Relaxed structures from a DFT study of interstitial C in Ge4Se3S (P-1)

They can include metastable forms and reference structures, such as a clean host or a free molecule. Learned potentials proposed many of the starting structures, and made any amorphous part.

A periodic cell (CGe72S18Se54, charge -1, atomic moments summing to 0.6 μB), relaxed in r2SCAN+rVV10:
145
Lattice="7.2487 8.5952 -10.8559 7.1351 8.7137 10.8612 10.3895 -8.62 10.8881" pbc="T T T"
S 5.533 6.419 -7.031
Se 7.903 9.376 -7.014
Ge 7.931 6.813 -6.706
Ge 13.432 4.636 -4.099
Ge 7.557 4.656 -4.111
Ge 10.029 7.624 -4.129
Ge 12.323 10.439 -4.127
Se 10.076 5.069 -3.838
S 12.41 8.003 -3.794
Se 4.701 2.186 -1.691
Se 10.579 2.195 -1.641
Se 7.11 5.094 -1.623
Se 12.997 5.095 -1.614
Se 9.503 7.944 -1.626
Se 11.916 10.846 -1.596
Ge 2.174 1.877 -1.442
Ge 8.056 1.859 -1.436
Ge 13.932 1.86 -1.393
Ge 6.971 7.635 -1.428
Ge 12.847 7.636 -1.43
Ge 4.597 4.715 -1.348
Ge 10.485 4.733 -1.344
Ge 9.413 10.466 -1.261
Ge 11.795 13.38 -1.31
Ge 6.137 1.021 1.308
Ge 17.827 1.034 1.395
Ge 11.926 1.063 1.368
Ge 8.586 3.902 1.44
Ge 10.863 6.837 1.381
Ge 16.748 6.809 1.412
Ge 15.655 12.597 1.391
Se 3.618 0.66 1.52
Ge 14.336 3.908 1.461
Ge 13.293 9.693 1.469
Se 9.431 0.668 1.644
Se 6.051 3.553 1.568
Se 11.789 3.604 1.627
Se 8.364 6.442 1.64
Se 14.228 6.466 1.626
Se 15.315 0.69 1.663
Se 17.847 3.557 1.695
Se 10.756 9.373 1.675
Se 16.632 9.357 1.655
Se 13.146 12.239 1.661
Se 15.577 15.137 1.672
C 3.317 3.353 3.433
S 4.133 -2.213 3.804
S 10.024 -2.226 3.846
Se 6.455 0.73 3.831
S 8.957 3.548 3.802
S 14.667 3.588 3.777
Se 5.356 6.409 3.836
S 7.825 9.297 3.826
S 13.732 9.324 3.825
Se 12.32 0.722 3.871
Ge 3.202 1.317 3.92
Se 11.284 6.482 3.87
Se 17.174 6.458 3.898
Se 16.083 12.246 3.875
Se 10.175 12.268 3.891
Ge 5.288 3.803 3.966
Ge 8.987 1.133 4.136
Ge 14.831 1.225 4.134
Ge 11.354 3.919 4.124
Ge 7.879 6.847 4.13
Ge 13.813 6.881 4.116
Ge 16.128 9.691 4.136
Ge 12.706 12.697 4.149
Ge 6.496 -1.819 4.161
Ge 12.399 -1.826 4.193
Ge 17.295 3.877 4.168
Ge 10.207 9.704 4.158
S 19.882 4.261 4.478
Ge 12.065 -3.96 6.743
Ge 8.663 -0.994 6.744
Ge 14.546 -0.993 6.746
Ge 10.985 1.816 6.749
Ge 7.554 4.783 6.736
Ge 13.488 4.772 6.747
Ge 9.894 7.583 6.735
Ge 12.379 10.544 6.698
Ge 18.257 10.518 6.745
Ge 16.857 1.829 6.814
Ge 21.631 7.544 6.812
Ge 15.806 7.554 6.765
Se 14.593 -3.551 7.038
Se 8.71 -3.548 7.032
Se 7.607 2.231 7.004
Se 13.508 2.221 7.044
Ge 19.355 4.751 6.987
Se 12.419 7.992 7.019
S 11.044 -0.611 7.082
S 16.926 -0.611 7.093
S 15.869 5.138 7.135
S 9.948 5.158 7.065
Se 18.311 7.972 7.087
S 14.755 10.938 7.059
S 20.635 10.921 7.096
Se 19.386 2.214 7.153
S 21.726 5.128 7.233
Se 9.211 -6.425 9.232
Se 11.63 -3.524 9.232
Se 14.005 -0.666 9.237
Se 8.127 -0.641 9.221
Se 10.527 2.258 9.234
Se 7.063 5.117 9.244
Se 12.916 5.115 9.222
Se 9.45 8.043 9.223
Se 15.329 8.031 9.247
Se 16.399 2.246 9.31
Se 21.203 8.032 9.298
Ge 11.479 -0.987 9.449
Ge 10.387 4.799 9.43
Ge 9.127 -3.889 9.53
Ge 8.021 1.896 9.499
Ge 16.245 4.786 9.522
Se 18.779 5.125 9.484
Ge 6.947 7.659 9.509
Ge 12.825 7.65 9.515
Ge 13.896 1.867 9.553
Ge 18.696 7.678 9.603
Ge 14.288 4.007 12.236
Ge 15.39 -1.781 12.252
Ge 20.155 3.994 12.272
Ge 10.861 6.824 12.3
Ge 16.725 6.842 12.342
Ge 13.157 -4.819 12.387
Ge 11.922 1.125 12.361
Ge 17.767 1.063 12.361
Se 11.768 3.675 12.434
Ge 22.607 6.863 12.361
Se 12.917 -2.256 12.493
Se 14.199 6.538 12.541
Se 15.236 0.755 12.562
Se 17.65 3.604 12.56
Se 20.079 6.533 12.585
S 12.265 0.926 14.7
Se 14.689 3.685 14.739
Ge 11.377 4.038 14.94
Ge 12.495 -1.788 14.961
Ge 14.617 1.139 15.038
Ge 17.208 4.059 15.036
Ge 16.867 1.934 17.607
Se 16.912 -0.625 17.899
S 19.25 2.322 17.94

A periodic cell (CGe72S18Se54, charge +2), relaxed in r2SCAN+rVV10:
145
Lattice="7.2487 8.5952 -10.8559 7.1351 8.7137 10.8612 10.3895 -8.62 10.8881" pbc="T T T"
Ge 10.095 9.533 -7.03
Ge 8.165 6.902 -6.58
C 10.23 7.669 -6.19
Ge 7.417 4.644 -4.181
Ge 10.464 7.386 -4.182
Se 10.108 5.01 -3.933
S 12.619 7.948 -3.772
Se 9.482 7.977 -2.004
Se 10.534 2.197 -1.696
Se 7.098 5.103 -1.672
Se 4.666 2.178 -1.631
Se 13.025 5.018 -1.584
Ge 6.944 7.636 -1.561
Se 11.899 10.838 -1.634
Ge 2.133 1.866 -1.459
Ge 8.003 1.877 -1.462
Ge 9.39 10.483 -1.454
Ge 13.917 1.791 -1.381
Ge 4.58 4.718 -1.357
Ge 11.733 13.394 -1.411
Ge 10.513 4.705 -1.34
Ge 12.928 7.549 -1.301
Ge 17.659 1.063 1.278
Ge 6.127 1.033 1.357
Ge 11.894 1.029 1.372
Ge 8.499 3.91 1.424
Ge 10.835 6.816 1.377
Ge 16.703 6.822 1.368
Ge 15.608 12.586 1.404
Se 3.532 0.635 1.537
Ge 14.35 3.895 1.455
Ge 13.246 9.704 1.458
Se 5.969 3.553 1.633
Se 11.817 3.57 1.629
Se 14.19 6.446 1.631
Se 8.321 6.453 1.598
Se 10.718 9.345 1.61
Se 9.374 0.667 1.651
Se 15.194 0.675 1.651
Se 17.682 3.581 1.689
Se 16.582 9.356 1.68
Se 13.102 12.244 1.664
Se 15.573 15.131 1.772
S 9.973 -2.25 3.843
S 15.662 -2.201 3.836
S 4.124 -2.006 3.84
S 8.917 3.57 3.798
S 14.741 3.562 3.833
S 7.792 9.304 3.804
S 13.653 9.3 3.824
Se 6.438 0.74 3.874
Se 12.275 0.682 3.877
Se 18.079 0.743 3.861
S 3.11 3.311 3.877
Se 5.367 6.396 3.87
Se 11.226 6.475 3.866
Se 17.079 6.496 3.882
Se 15.971 12.206 3.916
Ge 12.395 -1.893 4.111
Ge 14.776 1.123 4.148
Ge 8.994 1.161 4.14
Ge 5.52 3.842 4.137
Ge 11.309 3.924 4.123
Ge 7.892 6.88 4.106
Ge 13.745 6.88 4.127
Ge 10.178 9.703 4.104
Ge 12.582 12.803 4.138
Ge 17.111 3.953 4.19
Ge 19.598 6.885 4.217
Ge 16.021 9.638 4.171
Ge 6.637 -1.748 4.255
Ge 18.423 12.518 4.328
Ge 14.462 -1.014 6.722
Ge 19.33 4.762 6.714
Ge 15.734 7.574 6.748
Ge 12.293 10.534 6.726
Ge 18.293 10.496 6.707
Ge 6.23 -3.999 6.773
Ge 12.034 -3.991 6.768
Ge 8.71 -1.033 6.765
Ge 10.975 1.779 6.785
Ge 16.79 1.838 6.77
Ge 5.129 1.865 6.754
Ge 7.554 4.792 6.776
Ge 13.414 4.765 6.764
Ge 21.645 7.535 6.759
Ge 9.868 7.562 6.751
Se 14.567 -3.571 7.028
S 16.848 -0.604 7.016
Se 7.62 2.228 7.038
Se 13.487 2.208 7.043
Se 19.348 2.216 6.978
Se 12.39 7.978 7.02
Se 18.274 7.975 7.019
S 14.683 10.944 7.041
Se 8.738 -3.583 7.055
S 11.069 -0.644 7.127
S 9.938 5.139 7.088
S 21.709 5.108 7.089
S 15.802 5.15 7.074
S 20.644 10.881 7.096
Se 14.038 -0.679 9.249
Se 18.768 5.092 9.197
Se 9.421 8.026 9.244
Se 15.308 8.047 9.244
Se 9.193 -6.457 9.266
Se 11.642 -3.561 9.278
Se 8.164 -0.666 9.264
Se 10.528 2.249 9.277
Se 16.399 2.252 9.26
Se 7.015 5.119 9.267
Se 12.905 5.109 9.261
Se 21.207 7.967 9.255
Ge 10.38 4.79 9.448
Ge 16.241 4.797 9.444
Ge 11.517 -1.018 9.499
Ge 8.023 1.876 9.549
Ge 13.897 1.858 9.549
Ge 12.806 7.648 9.505
Ge 18.699 7.619 9.537
Ge 6.904 7.654 9.512
Ge 9.128 -3.92 9.565
Ge 20.067 3.967 12.225
Ge 10.763 6.818 12.163
Ge 12.962 -4.764 12.344
Ge 15.341 -1.847 12.27
Ge 17.749 1.034 12.322
Ge 11.845 1.117 12.338
Ge 14.194 3.992 12.302
Ge 16.646 6.821 12.354
Ge 22.486 6.803 12.386
Se 15.223 0.689 12.531
Se 17.564 3.578 12.504
Se 19.929 6.504 12.467
Se 12.84 -2.238 12.588
Se 14.095 6.522 12.614
Se 11.684 3.661 12.652
S 12.313 0.708 14.699
Se 20.472 3.624 14.724
Se 14.652 3.595 14.77
Ge 14.713 1.047 15.015
Ge 17.181 4.032 14.996
Ge 16.849 1.909 17.617
Se 16.916 -0.643 17.896
S 19.23 2.291 17.933

A periodic cell (CGe72S18Se54), relaxed in r2SCAN+rVV10:
145
Lattice="7.2487 8.5952 -10.8559 7.1351 8.7137 10.8612 10.3895 -8.62 10.8881" pbc="T T T"
Ge 10.364 9.499 -6.6
Ge 8.217 6.878 -6.546
C 10.223 7.437 -6.183
Ge 7.488 4.635 -4.194
Ge 10.49 7.228 -4.204
Se 10.153 4.878 -3.839
S 12.62 7.926 -3.817
Se 9.519 7.964 -2.048
Se 7.121 5.118 -1.677
Se 11.918 10.86 -1.689
Se 4.678 2.218 -1.611
Se 10.571 2.158 -1.64
Se 13.057 5.039 -1.582
Ge 6.991 7.649 -1.572
Ge 9.426 10.481 -1.477
Ge 13.938 1.833 -1.393
Ge 2.146 1.912 -1.418
Ge 8.028 1.879 -1.433
Ge 12.924 7.58 -1.361
Ge 11.749 13.408 -1.427
Ge 10.551 4.663 -1.261
Ge 4.609 4.757 -1.334
Ge 6.025 1.102 1.379
Ge 11.937 1.056 1.369
Ge 17.826 1.051 1.443
Ge 10.879 6.84 1.368
Ge 16.755 6.84 1.375
Ge 13.288 9.752 1.449
Ge 15.636 12.645 1.4
Ge 8.439 3.939 1.452
Ge 14.385 3.919 1.465
Se 9.419 0.715 1.643
Se 15.292 0.71 1.639
Se 11.838 3.597 1.637
Se 17.7 3.604 1.644
Se 8.359 6.497 1.584
Se 14.236 6.479 1.633
Se 10.761 9.376 1.592
Se 3.528 0.698 1.732
Se 5.912 3.624 1.684
Se 16.635 9.375 1.654
Se 13.127 12.29 1.658
Se 15.588 15.174 1.787
S 4.143 -2.162 3.808
S 9.98 -2.193 3.821
S 15.575 -2.147 3.831
S 8.93 3.606 3.808
S 14.807 3.566 3.824
S 13.709 9.344 3.809
S 7.84 9.368 3.783
Se 12.349 0.716 3.862
Se 6.492 0.76 3.881
Se 18.178 0.779 3.948
Se 11.255 6.516 3.861
Se 17.164 6.49 3.867
Se 16.04 12.239 3.897
Ge 12.437 -1.849 4.082
Ge 14.874 1.123 4.119
Ge 9.026 1.188 4.133
Ge 17.211 3.938 4.129
Ge 11.317 3.962 4.123
Ge 13.783 6.923 4.118
Ge 7.901 6.951 4.077
Ge 10.222 9.747 4.084
Ge 16.093 9.678 4.142
Ge 12.592 12.876 4.135
Ge 6.646 -1.745 4.206
Ge 5.227 4.058 4.158
Ge 18.539 12.565 4.206
Ge 5.133 1.882 6.641
Ge 12.065 -3.957 6.748
Ge 8.706 -0.987 6.735
Ge 14.496 -0.987 6.695
Ge 16.829 1.849 6.709
Ge 19.326 4.811 6.702
Ge 18.278 10.493 6.725
Ge 12.321 10.577 6.747
Ge 6.227 -3.985 6.762
Ge 10.984 1.835 6.755
Ge 7.556 4.841 6.751
Ge 13.437 4.8 6.752
Ge 9.876 7.622 6.759
Ge 15.767 7.591 6.752
Se 8.742 -3.538 7.035
Se 14.593 -3.543 7.034
S 16.874 -0.591 7.011
Se 7.642 2.28 7.003
Se 13.498 2.253 7.031
Se 19.368 2.265 6.97
Se 12.4 8.024 7.019
Se 18.298 7.968 7.035
S 11.071 -0.59 7.08
S 9.946 5.201 7.07
S 15.819 5.176 7.081
S 21.718 5.173 7.079
S 14.712 10.934 7.056
S 20.65 10.904 7.086
Se 9.21 -6.413 9.248
Se 11.653 -3.506 9.245
Se 8.162 -0.62 9.234
Se 14.042 -0.626 9.213
Se 16.42 2.269 9.226
Se 18.792 5.099 9.209
Se 7.027 5.162 9.249
Se 12.9 5.152 9.244
Se 15.318 8.052 9.249
Se 10.53 2.297 9.251
Se 21.228 8.008 9.251
Se 9.44 8.071 9.26
Ge 10.376 4.836 9.435
Ge 16.268 4.801 9.448
Ge 9.144 -3.879 9.548
Ge 11.516 -0.96 9.457
Ge 8.022 1.925 9.514
Ge 13.92 1.903 9.532
Ge 18.717 7.633 9.545
Ge 6.918 7.702 9.522
Ge 12.81 7.687 9.512
Ge 10.769 6.944 12.144
Ge 15.343 -1.694 12.198
Ge 20.094 4.023 12.203
Ge 11.913 1.145 12.333
Ge 17.782 1.119 12.303
Ge 14.232 4.057 12.25
Ge 16.676 6.879 12.329
Ge 12.985 -4.565 12.373
Se 12.814 -1.982 12.407
Se 19.938 6.554 12.429
Ge 22.503 6.85 12.382
Se 15.261 0.825 12.503
Se 17.593 3.654 12.493
Se 11.721 3.716 12.56
Se 14.124 6.583 12.562
S 13.291 -4.659 14.695
Se 15.777 -2.026 14.706
S 12.347 0.782 14.677
Se 14.664 3.696 14.737
Se 20.495 3.658 14.708
Ge 12.464 -1.746 14.926
Ge 14.713 1.143 15.004
Ge 17.189 4.106 14.995
Ge 14.403 -0.999 17.606
Ge 16.87 1.961 17.615
Se 16.928 -0.589 17.899
S 19.256 2.336 17.951

A periodic cell (CGe72S18Se54, charge -2), relaxed in r2SCAN+rVV10:
145
Lattice="7.2487 8.5952 -10.8559 7.1351 8.7137 10.8612 10.3895 -8.62 10.8881" pbc="T T T"
S 5.542 6.421 -7.025
Se 7.909 9.371 -7.025
Ge 7.947 6.824 -6.714
Ge 7.567 4.648 -4.112
Ge 10.017 7.631 -4.128
Ge 12.299 10.446 -4.139
Se 10.09 5.067 -3.843
S 12.399 8.006 -3.801
Se 4.698 2.184 -1.654
Se 10.579 2.179 -1.626
Se 7.137 5.076 -1.63
Se 12.995 5.088 -1.614
Se 9.505 7.94 -1.61
Se 11.907 10.855 -1.596
Ge 8.058 1.847 -1.425
Ge 2.179 1.861 -1.417
Ge 13.944 1.852 -1.378
Ge 6.977 7.612 -1.418
Ge 12.844 7.633 -1.436
Ge 4.606 4.708 -1.329
Ge 10.479 4.72 -1.345
Ge 11.785 13.392 -1.322
Ge 9.406 10.465 -1.246
Ge 6.154 0.99 1.304
Ge 11.941 1.057 1.374
Ge 17.827 1.05 1.395
Ge 8.586 3.884 1.443
Ge 10.872 6.832 1.388
Ge 16.781 6.788 1.443
Ge 15.656 12.594 1.395
Se 3.64 0.615 1.521
Se 6.071 3.522 1.526
Ge 14.355 3.891 1.493
Ge 13.299 9.68 1.476
Se 9.437 0.671 1.646
Se 11.808 3.595 1.61
Se 14.252 6.452 1.648
Se 15.308 0.698 1.666
Se 17.848 3.558 1.675
Se 8.37 6.43 1.653
Se 16.644 9.337 1.657
Se 10.764 9.366 1.685
Se 13.145 12.227 1.679
Se 15.583 15.129 1.661
C 3.312 3.36 3.316
S 4.158 -2.22 3.802
S 10.029 -2.227 3.85
Se 6.47 0.724 3.839
S 8.95 3.542 3.813
S 14.654 3.58 3.812
Se 5.356 6.412 3.837
S 7.827 9.295 3.838
S 13.746 9.312 3.834
Se 12.327 0.711 3.882
Ge 3.235 1.351 3.918
Ge 5.267 3.783 3.93
Se 17.175 6.445 3.928
Se 11.29 6.468 3.879
Se 16.094 12.235 3.878
Se 10.181 12.263 3.889
Ge 8.993 1.129 4.141
Ge 14.843 1.225 4.144
Ge 11.36 3.905 4.114
Ge 7.871 6.845 4.139
Ge 13.824 6.872 4.132
Ge 16.149 9.677 4.136
Ge 6.518 -1.823 4.15
Ge 12.408 -1.831 4.195
Ge 17.36 3.861 4.151
Ge 10.21 9.701 4.171
Ge 12.71 12.704 4.168
S 19.899 4.212 4.471
Ge 12.075 -3.981 6.74
Ge 7.543 4.777 6.735
Ge 9.89 7.57 6.742
Ge 12.368 10.546 6.727
Ge 18.263 10.506 6.749
Ge 6.188 -3.971 6.756
Ge 8.662 -1.005 6.754
Ge 14.552 -1.008 6.758
Ge 10.99 1.801 6.754
Ge 16.864 1.811 6.807
Ge 13.496 4.757 6.757
Ge 15.825 7.527 6.755
Ge 21.631 7.548 6.806
Se 8.715 -3.559 7.041
Se 14.598 -3.56 7.036
Se 7.595 2.228 7.002
Ge 19.325 4.752 6.99
Se 12.419 7.992 7.022
S 11.048 -0.626 7.089
S 16.934 -0.63 7.1
Se 13.516 2.204 7.055
S 9.941 5.145 7.064
S 15.878 5.115 7.139
Se 18.334 7.957 7.08
S 14.751 10.928 7.069
S 20.642 10.913 7.105
Se 19.383 2.2 7.166
S 21.713 5.135 7.226
Se 11.645 -3.541 9.235
Se 8.123 -0.643 9.238
Se 10.533 2.25 9.237
Se 7.06 5.12 9.247
Se 12.919 5.116 9.234
Se 9.466 8.012 9.228
Se 15.349 8.018 9.241
Se 9.223 -6.432 9.253
Se 14.009 -0.674 9.255
Se 16.409 2.232 9.313
Se 21.22 8.026 9.309
Ge 10.388 4.795 9.433
Ge 9.14 -3.9 9.548
Ge 11.486 -1.002 9.464
Ge 8.022 1.892 9.499
Ge 16.262 4.776 9.537
Se 18.791 5.125 9.515
Ge 12.838 7.648 9.519
Ge 6.962 7.655 9.519
Ge 13.902 1.858 9.57
Ge 18.708 7.67 9.605
Ge 14.287 4.001 12.236
Ge 13.194 -4.856 12.28
Ge 15.367 -1.785 12.258
Ge 20.151 3.993 12.267
Ge 10.88 6.793 12.299
Ge 16.734 6.843 12.34
Ge 11.938 1.109 12.387
Ge 17.754 1.053 12.372
Se 11.763 3.672 12.446
Ge 22.608 6.87 12.367
Se 12.906 -2.28 12.52
Se 14.207 6.532 12.52
Se 15.224 0.751 12.561
Se 17.645 3.598 12.579
Se 20.084 6.529 12.582
S 12.265 0.942 14.709
Se 14.68 3.686 14.747
Ge 11.386 4.028 14.949
Ge 12.526 -1.924 14.997
Ge 14.601 1.125 15.046
Ge 17.199 4.058 15.054
Ge 16.872 1.918 17.616
Se 16.925 -0.636 17.907
S 19.253 2.31 17.941

A periodic cell (CGe72S18Se54, charge -1, atomic moments summing to 0.7 μB), relaxed in r2SCAN+rVV10:
145
Lattice="7.2487 8.5952 -10.8559 7.1351 8.7137 10.8612 10.3895 -8.62 10.8881" pbc="T T T"
S 5.538 6.419 -7.028
Se 7.911 9.38 -7.014
Ge 7.937 6.819 -6.713
Ge 13.429 4.628 -4.104
Ge 7.562 4.653 -4.115
Ge 10.02 7.627 -4.129
Ge 12.319 10.435 -4.136
Se 10.085 5.07 -3.839
S 12.405 7.998 -3.799
Se 4.704 2.184 -1.671
Se 10.575 2.183 -1.623
Se 7.121 5.088 -1.624
Se 12.997 5.087 -1.615
Se 9.5 7.941 -1.617
Se 11.921 10.85 -1.603
Ge 2.179 1.871 -1.441
Ge 8.052 1.857 -1.429
Ge 13.934 1.862 -1.389
Ge 4.604 4.712 -1.352
Ge 6.969 7.63 -1.425
Ge 12.848 7.633 -1.432
Ge 10.483 4.721 -1.342
Ge 9.416 10.465 -1.263
Ge 11.8 13.387 -1.317
Ge 6.128 1.011 1.303
Ge 17.83 1.035 1.395
Ge 11.928 1.062 1.369
Ge 8.573 3.899 1.438
Ge 10.869 6.836 1.378
Ge 16.755 6.805 1.408
Ge 15.651 12.602 1.386
Se 3.608 0.651 1.542
Se 6.043 3.539 1.542
Ge 14.341 3.911 1.467
Ge 13.292 9.69 1.469
Se 9.424 0.677 1.648
Se 11.801 3.6 1.607
Se 8.365 6.441 1.649
Se 14.233 6.472 1.633
Se 16.629 9.35 1.649
Se 15.313 0.703 1.661
Se 17.846 3.554 1.677
Se 10.759 9.369 1.673
Se 13.14 12.238 1.667
Se 15.574 15.139 1.66
C 3.324 3.358 3.433
S 4.143 -2.203 3.8
S 10.025 -2.221 3.845
Se 6.455 0.738 3.829
S 8.941 3.556 3.807
S 14.66 3.59 3.792
Se 5.353 6.411 3.841
S 7.828 9.302 3.832
S 13.736 9.321 3.827
Se 12.323 0.721 3.876
Ge 3.206 1.327 3.935
Ge 5.301 3.809 3.949
Se 11.281 6.481 3.871
Se 17.178 6.461 3.898
Se 16.079 12.248 3.875
Se 10.179 12.267 3.891
Ge 8.985 1.142 4.14
Ge 14.834 1.227 4.139
Ge 11.348 3.917 4.111
Ge 7.875 6.854 4.136
Ge 13.812 6.881 4.123
Ge 16.134 9.69 4.135
Ge 6.506 -1.812 4.151
Ge 12.404 -1.825 4.187
Ge 17.301 3.88 4.155
Ge 10.213 9.702 4.16
Ge 12.71 12.7 4.157
S 19.885 4.264 4.475
Ge 12.065 -3.968 6.745
Ge 8.653 -0.992 6.746
Ge 10.985 1.815 6.747
Ge 7.546 4.783 6.734
Ge 9.893 7.577 6.733
Ge 12.374 10.545 6.709
Ge 18.25 10.518 6.75
Ge 14.545 -0.994 6.752
Ge 16.857 1.828 6.805
Ge 13.484 4.77 6.752
Ge 21.631 7.543 6.807
Ge 15.806 7.551 6.761
Se 8.705 -3.548 7.032
Se 14.591 -3.55 7.033
Se 7.605 2.231 7
Se 13.512 2.216 7.043
Ge 19.349 4.744 6.989
Se 12.419 7.993 7.015
S 11.04 -0.612 7.079
S 16.928 -0.61 7.094
Se 19.386 2.205 7.145
S 15.868 5.136 7.13
S 9.942 5.153 7.061
Se 18.315 7.967 7.078
S 14.754 10.935 7.064
S 20.632 10.913 7.095
S 21.722 5.129 7.225
Se 11.633 -3.524 9.235
Se 14.006 -0.662 9.246
Se 8.128 -0.643 9.234
Se 10.533 2.261 9.233
Se 7.068 5.127 9.245
Se 12.922 5.123 9.232
Se 9.455 8.037 9.223
Se 15.336 8.028 9.245
Se 9.215 -6.427 9.252
Se 16.403 2.244 9.306
Se 21.212 8.035 9.297
Ge 11.481 -0.985 9.449
Ge 10.391 4.803 9.429
Ge 9.128 -3.893 9.531
Ge 8.023 1.894 9.499
Ge 16.245 4.788 9.521
Se 18.779 5.138 9.481
Ge 6.951 7.664 9.513
Ge 12.827 7.655 9.515
Ge 13.895 1.868 9.557
Ge 18.701 7.685 9.599
Ge 14.281 4.008 12.234
Ge 15.383 -1.787 12.251
Ge 20.154 3.996 12.271
Ge 10.862 6.811 12.295
Ge 16.723 6.85 12.338
Ge 13.155 -4.819 12.387
Ge 11.917 1.126 12.354
Ge 17.766 1.062 12.364
Se 11.756 3.684 12.448
Ge 22.606 6.873 12.363
Se 12.905 -2.255 12.505
Se 14.198 6.537 12.524
Se 15.236 0.745 12.554
Se 17.646 3.607 12.567
Se 20.081 6.533 12.571
S 12.271 0.925 14.687
Se 14.679 3.688 14.743
Ge 12.501 -1.787 14.974
Ge 14.623 1.138 15.036
Ge 11.368 4.05 14.951
Ge 17.202 4.064 15.044
Ge 16.857 1.93 17.617
Se 16.913 -0.628 17.9
S 19.243 2.316 17.942

A periodic cell (CGe72S18Se54, charge +1, atomic moments summing to 0.6 μB), relaxed in r2SCAN+rVV10:
145
Lattice="7.2487 8.5952 -10.8559 7.1351 8.7137 10.8612 10.3895 -8.62 10.8881" pbc="T T T"
Ge 10.287 9.488 -6.699
Ge 8.176 6.894 -6.618
C 10.202 7.437 -6.177
Ge 7.477 4.631 -4.169
Ge 10.47 7.233 -4.179
Se 10.145 4.88 -3.844
S 12.603 7.919 -3.817
Se 9.501 7.949 -2.03
Se 7.122 5.104 -1.668
Se 11.901 10.85 -1.692
Se 10.567 2.146 -1.638
Se 4.681 2.194 -1.61
Se 13.051 5.025 -1.576
Ge 6.974 7.636 -1.563
Ge 9.407 10.474 -1.478
Ge 13.938 1.813 -1.382
Ge 2.148 1.891 -1.425
Ge 8.022 1.872 -1.434
Ge 11.742 13.403 -1.43
Ge 4.605 4.734 -1.339
Ge 10.548 4.653 -1.261
Ge 12.917 7.564 -1.349
Ge 11.924 1.044 1.372
Ge 6.048 1.084 1.375
Ge 17.785 1.054 1.393
Ge 8.464 3.927 1.445
Ge 10.864 6.823 1.376
Ge 16.732 6.831 1.369
Ge 13.282 9.71 1.449
Ge 15.63 12.608 1.389
Ge 14.377 3.901 1.462
Se 9.408 0.695 1.649
Se 11.836 3.584 1.641
Se 8.348 6.478 1.586
Se 14.22 6.456 1.631
Se 10.75 9.358 1.599
Se 3.524 0.675 1.688
Se 15.281 0.68 1.66
Se 5.939 3.608 1.664
Se 17.711 3.591 1.669
Se 16.621 9.37 1.665
Se 13.127 12.249 1.655
Se 15.577 15.156 1.753
S 4.126 -2.162 3.819
S 9.986 -2.213 3.83
S 15.688 -2.199 3.847
S 8.926 3.592 3.807
S 14.783 3.562 3.83
S 7.827 9.349 3.787
S 13.686 9.321 3.816
Se 6.48 0.746 3.881
Se 12.326 0.703 3.87
Se 18.172 0.754 3.933
Se 11.249 6.498 3.867
Se 17.14 6.495 3.867
Se 16.025 12.238 3.896
Ge 12.416 -1.861 4.11
Ge 14.842 1.124 4.144
Ge 9.019 1.18 4.139
Ge 11.309 3.947 4.129
Ge 5.306 4.009 4.145
Ge 7.896 6.931 4.083
Ge 13.773 6.898 4.122
Ge 10.21 9.72 4.091
Ge 12.611 12.802 4.134
Ge 6.677 -1.747 4.224
Ge 17.174 3.95 4.151
Ge 16.061 9.666 4.153
Ge 18.512 12.523 4.235
Ge 8.705 -1.016 6.735
Ge 14.495 -1.016 6.696
Ge 16.817 1.834 6.736
Ge 5.119 1.866 6.663
Ge 19.331 4.788 6.695
Ge 18.281 10.479 6.737
Ge 12.313 10.559 6.746
Ge 6.228 -4.002 6.775
Ge 12.059 -3.98 6.756
Ge 10.977 1.813 6.76
Ge 7.544 4.823 6.752
Ge 13.422 4.786 6.754
Ge 9.876 7.597 6.759
Ge 15.758 7.575 6.759
Se 8.742 -3.561 7.039
Se 14.59 -3.566 7.035
S 16.872 -0.61 7.012
Se 13.49 2.236 7.032
Se 19.362 2.239 6.964
Se 7.617 2.256 6.998
Se 12.4 8.005 7.023
Se 18.294 7.953 7.04
S 11.063 -0.614 7.086
S 9.935 5.173 7.072
S 15.808 5.157 7.08
S 21.717 5.151 7.077
S 14.706 10.937 7.053
S 20.649 10.886 7.098
Se 14.036 -0.655 9.213
Se 8.152 -0.636 9.227
Se 16.407 2.254 9.238
Se 18.796 5.08 9.204
Se 9.212 -6.433 9.257
Se 11.656 -3.524 9.255
Se 10.512 2.278 9.251
Se 7.022 5.144 9.253
Se 12.901 5.129 9.25
Se 9.436 8.049 9.258
Se 15.309 8.046 9.251
Se 21.218 7.988 9.264
Ge 10.372 4.818 9.432
Ge 16.269 4.79 9.446
Ge 11.514 -0.982 9.463
Ge 8.006 1.905 9.511
Ge 13.906 1.874 9.53
Ge 18.71 7.611 9.547
Ge 6.914 7.684 9.516
Ge 12.805 7.665 9.51
Ge 9.147 -3.898 9.552
Ge 10.771 6.907 12.144
Ge 15.345 -1.737 12.212
Ge 20.103 4.001 12.221
Ge 11.894 1.125 12.329
Ge 17.77 1.093 12.306
Ge 14.232 4.026 12.267
Ge 16.671 6.863 12.334
Ge 13.004 -4.628 12.377
Se 12.828 -2.058 12.446
Ge 22.525 6.819 12.395
Se 15.244 0.787 12.504
Se 17.6 3.63 12.5
Se 19.96 6.533 12.462
Se 11.719 3.685 12.584
Se 14.119 6.559 12.583
S 13.369 -4.855 14.706
Se 15.768 -2.068 14.715
S 12.339 0.749 14.686
Se 20.505 3.637 14.721
Se 14.671 3.662 14.748
Ge 12.433 -1.719 14.952
Ge 14.725 1.11 15.002
Ge 17.195 4.075 14.998
Ge 14.404 -1.019 17.62
Ge 16.869 1.944 17.619
Se 16.93 -0.605 17.898
S 19.253 2.312 17.951
